Relaxed structures from a DFT study of the etch step (*O)2SiF2 + HF(g) + NH3(g) → (*O)SiF3 + *OH + NH3(g) (HF breaking the Si-O back bond, with NH3 as the proton's relay; once the site has reacted with 1 HF) on α-cristobalite SiO2(101) with 4.9 single silanols per nm²

They can include metastable forms and reference structures, such as a clean host or a free molecule. Learned potentials proposed many of the starting structures, and made any amorphous part.

A slab (F3H17O63Si32), relaxed in r2SCAN+rVV10 with the first 40 atoms held:
115
Lattice="12.8567 0 0 -2.0524 12.6918 0 0 0 25" pbc="T T F"
H 7.08 2.814 6
H 3.353 5.987 6
H -0.375 9.16 6
H 8.755 12.333 6
H 1.73 0.184 6.474
H 10.859 3.357 6.474
H 7.132 6.53 6.474
H 3.405 9.703 6.474
O 5.86 1.102 7.332
O 2.133 4.275 7.332
O 11.262 7.448 7.332
O 7.535 10.621 7.332
Si 6.589 2.542 7.355
Si 2.862 5.715 7.355
Si -0.866 8.888 7.355
Si 8.264 12.061 7.355
Si 2.254 0.295 7.843
O 9.267 0.518 7.774
Si 11.383 3.467 7.843
O 5.539 3.691 7.774
Si 7.656 6.64 7.843
O 1.812 6.864 7.774
Si 3.929 9.813 7.843
O 10.941 10.037 7.774
O 0 2.816 7.898
O 9.129 5.989 7.898
O 5.402 9.162 7.898
O 1.675 12.335 7.898
Si 5.232 0.017 8.345
O 2.383 1.84 8.29
Si 1.505 3.19 8.345
O 11.512 5.013 8.29
Si 10.634 6.363 8.345
O 7.785 8.186 8.29
Si 6.907 9.536 8.345
O 4.058 11.358 8.29
O 7.806 2.577 8.414
O 4.078 5.75 8.414
O 0.351 8.923 8.414
O 9.481 12.096 8.414
Si 9.106 1.719 8.849
O 10.407 2.671 8.866
Si 5.378 4.892 8.852
O 6.678 5.849 8.859
Si 1.649 8.064 8.853
O 2.952 9.021 8.861
Si 10.778 11.237 8.852
O -0.777 12.193 8.86
O 1.535 3.873 9.804
O 10.661 7.051 9.803
O 6.952 10.15 9.832
O 5.25 0.61 9.852
O 5.206 4.3 10.342
O 1.455 7.483 10.346
O 10.553 10.679 10.348
O 8.921 1.123 10.358
H 5.508 12.042 10.886
O 0.095 2.25 11.234
O 9.056 5.564 11.217
Si 9.952 6.908 11.238
O 1.572 11.742 11.215
Si 4.495 0.421 11.277
Si 0.868 3.671 11.252
O 5.384 8.626 11.347
Si 6.222 9.999 11.265
O 5.218 11.279 11.406
O 3.557 1.708 11.56
O -0.157 4.879 11.568
O 9.007 8.174 11.55
Si 9.472 1.542 11.834
Si 5.679 4.564 11.872
Si 1.911 7.735 11.882
Si 11.025 10.926 11.878
O 9.622 3.136 11.977
O 10.898 0.871 12.143
O 7.157 3.968 12.14
O -0.403 10.228 12.123
O 5.771 6.146 12.173
O 3.368 7.108 12.157
O 2.02 9.315 12.197
O -1.645 12.499 12.189
Si 8.692 4.423 12.306
Si 1.133 10.657 12.346
Si 12.465 1.195 12.368
O 2.03 3.704 12.377
O 11.101 6.842 12.376
Si 4.911 7.493 12.42
O 7.352 10.056 12.415
H 4.151 12.329 12.4
O 5.552 0.355 12.508
Si 3.343 2.821 12.722
Si -0.426 5.987 12.722
Si 8.699 9.225 12.749
O 4.628 3.795 12.83
O 0.835 6.989 12.837
O 8.394 0.968 12.893
O 9.935 10.259 12.868
O -0.138 1.84 13.838
O 8.981 4.957 13.811
O 1.296 11.293 13.835
O 5.091 8.04 13.929
O 2.964 2.106 14.135
H 9.906 4.962 14.097
O -0.805 5.249 14.125
O 8.365 8.449 14.135
H 0.773 1.799 14.165
H 5.986 8.202 14.249
H 2.178 11.271 14.216
Si 7.855 0.901 14.39
H 3.499 1.357 14.414
H -0.344 4.436 14.353
H 8.848 7.648 14.355
F 6.804 2.018 14.697
F 5.14 12.194 14.655
F 9.037 1.07 15.405

A slab (F3H17O63Si32), relaxed in r2SCAN+rVV10 with the first 40 atoms held:
115
Lattice="12.8567 0 0 -2.0524 12.6918 0 0 0 25" pbc="T T F"
H 7.08 2.814 6
H 3.353 5.987 6
H -0.375 9.16 6
H 8.755 12.333 6
H 1.73 0.184 6.474
H 10.859 3.357 6.474
H 7.132 6.53 6.474
H 3.405 9.703 6.474
O 5.86 1.102 7.332
O 2.133 4.275 7.332
O 11.262 7.448 7.332
O 7.535 10.621 7.332
Si 6.589 2.542 7.355
Si 2.862 5.715 7.355
Si -0.866 8.888 7.355
Si 8.264 12.061 7.355
Si 2.254 0.295 7.843
O 9.267 0.518 7.774
Si 11.383 3.467 7.843
O 5.539 3.691 7.774
Si 7.656 6.64 7.843
O 1.812 6.864 7.774
Si 3.929 9.813 7.843
O 10.941 10.037 7.774
O 0 2.816 7.898
O 9.129 5.989 7.898
O 5.402 9.162 7.898
O 1.675 12.335 7.898
Si 5.232 0.017 8.345
O 2.383 1.84 8.29
Si 1.505 3.19 8.345
O 11.512 5.013 8.29
Si 10.634 6.363 8.345
O 7.785 8.186 8.29
Si 6.907 9.536 8.345
O 4.058 11.358 8.29
O 7.806 2.577 8.414
O 4.078 5.75 8.414
O 0.351 8.923 8.414
O 9.481 12.096 8.414
Si 9.109 1.724 8.841
Si 10.778 11.238 8.847
O 10.41 2.678 8.866
Si 5.376 4.891 8.855
O 6.682 5.842 8.864
Si 1.649 8.062 8.852
O 2.95 9.02 8.864
O -0.773 12.191 8.864
O 1.53 3.896 9.787
O 10.653 7.005 9.825
O 6.938 10.143 9.834
O 5.237 0.605 9.869
O 8.943 1.148 10.341
O 5.182 4.299 10.348
O 1.445 7.471 10.34
O 10.558 10.663 10.338
O 0.245 2.135 11.199
Si 0.886 3.621 11.228
O 9.214 5.332 11.238
Si 4.551 0.425 11.32
Si 9.985 6.758 11.268
O 5.555 8.413 11.274
Si 6.235 9.882 11.269
O 1.749 11.69 11.373
O 3.496 1.626 11.596
O -0.217 4.744 11.58
O 8.97 7.966 11.61
O 5.078 10.963 11.559
Si 9.534 1.348 11.829
H 5.382 11.858 11.767
Si 5.692 4.471 11.878
Si 1.944 7.633 11.872
Si 11.088 10.831 11.856
O 11.019 0.768 12.033
O -0.319 10.144 12.015
O 7.171 3.86 12.07
O 3.418 7.015 12.065
O 9.562 2.901 12.248
O -1.562 12.388 12.246
Si 12.566 1.104 12.333
O 2.067 3.745 12.321
O 5.793 6.018 12.298
O 2.047 9.189 12.292
Si 8.702 4.268 12.357
O 11.15 6.77 12.393
Si 4.953 7.397 12.39
O 7.424 9.99 12.379
Si 1.201 10.555 12.389
O 5.68 0.556 12.498
Si 3.304 2.79 12.72
Si -0.405 5.874 12.734
Si 8.735 9.108 12.74
O 8.561 0.416 12.758
O 4.671 3.644 12.834
O 0.896 6.831 12.815
O 10.018 10.098 12.826
H 6.956 12.466 13.32
O -0.1 1.794 13.794
O 8.893 4.939 13.828
O 5.051 8.036 13.872
O 1.344 11.215 13.867
Si 6.168 0.601 14.014
H 0.816 1.818 14.119
O 2.81 2.165 14.138
H 9.792 4.907 14.183
O -0.757 5.15 14.15
H 5.928 8.239 14.215
O 8.401 8.407 14.17
H -0.375 4.28 14.309
H 8.718 7.51 14.313
F 6.987 1.887 14.365
F 4.856 11.995 14.484
H 3.385 1.542 14.599
H 1.419 10.63 14.623
F 4.918 0.693 14.991

A slab (F3H17O63Si32), relaxed in r2SCAN+rVV10 with the first 40 atoms held:
115
Lattice="12.8567 0 0 -2.0524 12.6918 0 0 0 25" pbc="T T F"
H 7.08 2.814 6
H 3.353 5.987 6
H -0.375 9.16 6
H 8.755 12.333 6
H 1.73 0.184 6.474
H 10.859 3.357 6.474
H 7.132 6.53 6.474
H 3.405 9.703 6.474
O 5.86 1.102 7.332
O 2.133 4.275 7.332
O 11.262 7.448 7.332
O 7.535 10.621 7.332
Si 6.589 2.542 7.355
Si 2.862 5.715 7.355
Si -0.866 8.888 7.355
Si 8.264 12.061 7.355
Si 2.254 0.294 7.843
O 9.266 0.518 7.774
Si 11.383 3.467 7.843
O 5.539 3.691 7.774
Si 7.656 6.64 7.843
O 1.812 6.864 7.774
Si 3.929 9.813 7.843
O 10.942 10.037 7.774
O 0 2.816 7.898
O 9.129 5.989 7.898
O 5.402 9.162 7.898
O 1.675 12.335 7.898
Si 5.232 0.017 8.345
O 2.383 1.84 8.29
Si 1.505 3.19 8.345
O 11.512 5.013 8.29
Si 10.634 6.363 8.345
O 7.785 8.186 8.29
Si 6.907 9.536 8.345
O 4.058 11.358 8.29
O 7.806 2.577 8.414
O 4.078 5.75 8.414
O 0.351 8.923 8.414
O 9.48 12.096 8.414
Si 10.776 11.237 8.849
Si 9.104 1.718 8.85
O 10.408 2.67 8.869
Si 5.378 4.892 8.854
O 6.678 5.849 8.86
Si 1.65 8.064 8.854
O 2.952 9.021 8.862
O -0.776 12.19 8.862
O 1.549 3.885 9.8
O 10.651 7.044 9.808
O 6.944 10.159 9.827
O 5.267 0.596 9.855
O 5.21 4.298 10.345
O 10.537 10.668 10.338
O 8.911 1.125 10.358
O 1.459 7.496 10.354
H 5.395 12 10.91
O 0.184 2.207 11.217
O 9.108 5.491 11.222
Si 9.958 6.866 11.249
Si 4.518 0.447 11.287
Si 0.901 3.656 11.253
O 5.432 8.583 11.343
Si 6.219 9.987 11.261
O 1.623 11.748 11.278
O 5.169 11.22 11.433
O 3.541 1.723 11.496
O -0.157 4.834 11.58
O 8.987 8.11 11.583
Si 9.516 1.476 11.826
Si 5.69 4.539 11.876
Si 1.925 7.717 11.891
Si 11.049 10.881 11.857
O 10.972 0.833 12.036
O -0.374 10.17 12.044
O 9.618 3.062 12.058
O 7.167 3.939 12.136
O 3.387 7.094 12.146
O 5.783 6.115 12.199
O -1.589 12.447 12.194
Si 12.524 1.15 12.332
Si 8.705 4.374 12.327
O 2.026 9.287 12.263
O 2.053 3.711 12.386
O 11.121 6.82 12.374
Si 4.931 7.471 12.422
O 7.374 10.066 12.392
Si 1.145 10.637 12.352
O 5.554 0.516 12.527
H 4.096 12.452 12.623
Si 3.355 2.796 12.701
Si -0.414 5.956 12.724
Si 8.7 9.206 12.748
O 4.645 3.759 12.832
O 0.856 6.949 12.837
O 8.541 0.785 12.92
O 9.971 10.203 12.854
O -0.131 1.794 13.812
O 8.973 4.957 13.819
O 1.297 11.332 13.818
O 5.099 8.03 13.928
O 2.985 2.024 14.088
H 9.893 4.952 14.12
O -0.791 5.232 14.135
O 8.339 8.466 14.15
H 0.774 1.759 14.157
H 5.992 8.22 14.24
H 3.488 1.225 14.284
Si 8.53 0.089 14.354
H -0.329 4.418 14.363
H 8.779 7.637 14.361
F 5.326 11.717 14.409
H 1.398 10.754 14.576
F 7.835 12.072 14.681
F 8.257 1.146 15.476

A slab (F3H17O63Si32), relaxed in r2SCAN+rVV10 with the first 40 atoms held:
115
Lattice="12.8567 0 0 -2.0524 12.6918 0 0 0 25" pbc="T T F"
H 7.08 2.814 6
H 3.353 5.987 6
H -0.375 9.16 6
H 8.755 12.333 6
H 1.73 0.184 6.474
H 10.859 3.357 6.474
H 7.132 6.53 6.474
H 3.405 9.703 6.474
O 5.86 1.102 7.332
O 2.133 4.275 7.332
O 11.262 7.448 7.332
O 7.535 10.621 7.332
Si 6.589 2.542 7.355
Si 2.862 5.715 7.355
Si -0.866 8.888 7.355
Si 8.264 12.061 7.355
Si 2.254 0.295 7.843
O 9.267 0.518 7.774
Si 11.383 3.467 7.843
O 5.539 3.691 7.774
Si 7.656 6.64 7.843
O 1.812 6.864 7.774
Si 3.929 9.813 7.843
O 10.941 10.037 7.774
O 0 2.816 7.898
O 9.129 5.989 7.898
O 5.402 9.162 7.898
O 1.675 12.335 7.898
Si 5.232 0.017 8.345
O 2.383 1.84 8.29
Si 1.505 3.19 8.345
O 11.512 5.013 8.29
Si 10.634 6.363 8.345
O 7.785 8.186 8.29
Si 6.907 9.536 8.345
O 4.058 11.358 8.29
O 7.806 2.577 8.414
O 4.078 5.75 8.414
O 0.351 8.923 8.414
O 9.481 12.096 8.414
Si 9.108 1.724 8.841
Si 1.652 8.063 8.85
Si 10.779 11.238 8.848
O 10.409 2.679 8.867
Si 5.37 4.89 8.85
O 6.682 5.835 8.867
O 2.951 9.023 8.863
O -0.773 12.192 8.864
O 1.524 3.906 9.782
O 10.652 6.963 9.845
O 6.95 10.145 9.834
O 5.256 0.617 9.862
O 8.939 1.146 10.34
O 5.121 4.29 10.33
O 1.469 7.473 10.339
O 10.578 10.664 10.342
O 0.281 2.138 11.21
Si 0.912 3.628 11.237
Si 4.587 0.422 11.317
Si 10.043 6.739 11.322
O 5.654 8.359 11.28
Si 6.28 9.849 11.277
O 9.251 5.324 11.355
O 1.802 11.681 11.36
O 3.519 1.6 11.617
O -0.19 4.738 11.623
O 5.091 10.89 11.59
O 9.037 7.959 11.658
Si 9.544 1.312 11.826
Si 5.693 4.418 11.837
H 5.363 11.802 11.761
O 7.165 3.761 11.901
Si 2.001 7.639 11.86
Si -1.725 10.838 11.853
O 11.042 0.754 11.984
O 3.477 7.015 12.03
O -0.272 10.153 12.003
O -1.527 12.396 12.242
Si 12.58 1.101 12.324
O 9.537 2.851 12.302
O 2.121 3.751 12.298
O 5.833 5.953 12.291
O 2.107 9.195 12.277
Si 8.651 4.206 12.354
O 11.222 6.758 12.427
Si 5.016 7.348 12.38
O 7.478 9.992 12.377
Si 1.252 10.552 12.379
O 5.742 0.549 12.475
Si 3.323 2.774 12.728
O 8.6 0.349 12.755
O 4.713 3.598 12.841
Si -0.319 5.875 12.785
O 0.963 6.857 12.816
Si 8.791 9.121 12.76
O 10.073 10.11 12.839
H 7.002 12.334 13.227
O -0.146 1.784 13.793
O 8.698 4.867 13.839
O 5.117 7.975 13.868
O 1.396 11.217 13.857
Si 6.229 0.628 13.988
H 0.76 1.866 14.133
O 2.8 2.166 14.141
O -0.463 5.189 14.24
H 5.995 8.174 14.211
O 8.439 8.461 14.205
F 7.075 1.914 14.308
H -0.637 4.244 14.272
H 8.904 7.655 14.45
F 4.884 12.025 14.511
H 3.363 1.533 14.603
H 8.405 4.317 14.57
H 1.46 10.63 14.613
F 4.983 0.783 14.959
